Relaxed crystal structures

Ba2Eu2Bi2O (I4/mmm), relaxed in r2SCAN+rVV10:
{"group": "I4/mmm", "cell": {"a": 5.031, "c": 17.996}, "sites": [["Ba", "4e", 0, 0, 0.1662], ["Eu", "4c", 0, 0.5, 0], ["Bi", "4e", 0, 0, 0.3694], ["O", "2a", 0, 0, 0]]}

Eu4Bi2O (I4/mmm), relaxed in r2SCAN+rVV10:
{"group": "I4/mmm", "cell": {"a": 4.887, "c": 16.967}, "sites": [["Eu", "4e", 0, 0, 0.1639], ["Eu", "4c", 0, 0.5, 0], ["Bi", "4e", 0, 0, 0.3603], ["O", "2a", 0, 0, 0]]}

Ba2EuO3 (P-3m1), relaxed in r2SCAN+rVV10:
{"group": "P-3m1", "cell": {"a": 3.743, "c": 9.379}, "sites": [["Eu", "1a", 0, 0, 0], ["Ba", "2d", "1/3", "2/3", 0.6735], ["O", "2d", "1/3", "2/3", 0.142], ["O", "1b", 0, 0, 0.5]]}

EuBi2O4 (R-3m), relaxed in r2SCAN+rVV10:
{"group": "R-3m", "cell": {"a": 3.933, "c": 27.713}, "sites": [["Eu", "3a", 0, 0, 0], ["Bi", "6c", 0, 0, 0.2251], ["O", "6c", 0, 0, 0.2993], ["O", "6c", 0, 0, 0.0956]]}

EuO (P63/mmc), relaxed in r2SCAN+rVV10:
{"group": "P6_3/mmc", "cell": {"a": 3.481, "c": 6.138}, "sites": [["Eu", "2a", 0, 0, 0], ["O", "2c", "1/3", "2/3", 0.25]]}

Ba2EuO3 (Cmcm), relaxed in r2SCAN+rVV10:
{"group": "Cmcm", "cell": {"a": 11.139, "b": 6.335, "c": 6.351}, "sites": [["Eu", "4c", 0, 0.3377, 0.25], ["Ba", "8g", 0.3343, 0.3334, 0.25], ["O", "4a", 0, 0, 0], ["O", "8e", 0.3537, 0, 0]]}

Ba2EuO3 (R-3m), relaxed in r2SCAN+rVV10:
{"group": "R-3m", "cell": {"a": 3.693, "c": 28.456}, "sites": [["Eu", "3a", 0, 0, 0], ["Ba", "6c", 0, 0, 0.2248], ["O", "6c", 0, 0, 0.3813], ["O", "3b", 0, 0, 0.5]]}

Ba2EuO3 (Cmcm), relaxed in r2SCAN+rVV10:
{"group": "Cmcm", "cell": {"a": 3.652, "b": 19.246, "c": 6.356}, "sites": [["Eu", "4c", 0, 0.2752, 0.25], ["Ba", "4c", 0, 0.616, 0.25], ["Ba", "4c", 0, 0.9418, 0.25], ["O", "8f", 0, 0.1769, 0.9946], ["O", "4b", 0, 0.5, 0]]}
